Relaxed surfaces of TiTa3C4 (Pm-3m)

Miller indices refer to the conventional cell with roughly a = 4.4 Å. A slab's termination, or an adsorbate's site, needn't be the most stable one. Unless it was free, the lattice is the bulk crystal's, which may come from another functional.

A (100) slab with H added as an adsorbate (C16HTa12Ti4), relaxed in r2SCAN with the first 16 atoms held:
33
Lattice="4.4331 4.4331 0 -4.4331 4.4331 0 0 0 21.5497" pbc="T T F"
C 0 2.217 6.17
C -2.217 4.433 6.17
C 2.217 4.433 6.17
C 0 6.65 6.17
Ti 0 0 6.316
Ta -2.217 2.217 6.323
Ta 2.217 2.217 6.323
Ti 0 4.433 6.316
C 0 0 8.417
C -2.217 2.217 8.417
Ta 0 2.217 8.417
C 2.217 2.217 8.417
Ta -2.217 4.433 8.417
C 0 4.433 8.417
Ta 2.217 4.433 8.417
Ta 0 6.65 8.417
Ti 0 0.041 10.573
Ta -2.167 2.217 10.571
C 0 2.217 10.643
Ta 2.167 2.217 10.571
Ti 0 4.392 10.573
C 0 6.65 10.647
C -2.217 4.433 10.665
C 2.217 4.433 10.665
Ta -2.217 4.433 12.712
Ta 2.217 4.433 12.712
Ta 0 6.65 12.672
Ta 0 2.217 12.898
C 0 4.447 12.862
C -2.204 6.65 12.872
C 2.204 6.65 12.872
C 0 8.853 12.862
H 0 2.217 14.71

A (100) slab with H added as an adsorbate (C16HTa12Ti4), relaxed in r2SCAN with the first 16 atoms held:
33
Lattice="4.4331 4.4331 0 -4.4331 4.4331 0 0 0 21.5497" pbc="T T F"
C 0 0 6.146
C -2.217 2.217 6.14
C 2.217 2.217 6.14
C 0 4.433 6.146
Ta 0 2.217 6.342
Ta -2.217 4.433 6.342
Ta 2.217 4.433 6.342
Ta 0 6.65 6.342
Ti 0 0 8.417
Ta -2.217 2.217 8.417
C 0 2.217 8.417
Ta 2.217 2.217 8.417
C -2.217 4.433 8.417
Ti 0 4.433 8.417
C 2.217 4.433 8.417
C 0 6.65 8.417
Ta 0.043 2.217 10.58
Ta 2.217 4.39 10.58
Ta -2.217 4.476 10.58
Ta -0.043 6.65 10.58
C 0 0 10.654
C -2.217 2.217 10.656
C 2.217 2.217 10.661
C 0 4.433 10.654
Ti 0 0 12.733
Ta -2.216 2.217 12.701
Ti 0 4.433 12.733
C -0.013 2.216 12.847
C -2.217 4.42 12.847
C 2.216 4.446 12.847
C 0.013 6.649 12.847
Ta 2.217 2.217 12.923
H 2.216 2.216 14.726

A (100) slab with Cl added as an adsorbate (C16ClTa12Ti4), relaxed in r2SCAN with the first 16 atoms held:
33
Lattice="4.4331 4.4331 0 -4.4331 4.4331 0 0 0 21.5497" pbc="T T F"
C 0 0 6.146
C -2.217 2.217 6.14
C 2.217 2.217 6.14
C 0 4.433 6.146
Ta 0 2.217 6.342
Ta -2.217 4.433 6.342
Ta 2.217 4.433 6.342
Ta 0 6.65 6.342
Ti 0 0 8.417
Ta -2.217 2.217 8.417
C 0 2.217 8.417
Ta 2.217 2.217 8.417
C -2.217 4.433 8.417
Ti 0 4.433 8.417
C 2.217 4.433 8.417
C 0 6.65 8.417
C 0 0 10.647
Ta 0.041 2.217 10.581
C 0 4.433 10.647
Ta 2.217 4.392 10.58
Ta -2.217 4.475 10.581
Ta -0.041 6.65 10.58
C -2.216 2.217 10.654
C 2.217 2.217 10.695
Ti 0 0 12.724
Ta -2.217 2.217 12.701
Ti 0 4.433 12.724
C -0.015 2.217 12.829
C -2.216 4.418 12.829
C 2.217 4.449 12.83
C 0.016 6.65 12.83
Ta 2.217 2.217 12.981
Cl 2.215 2.215 15.34
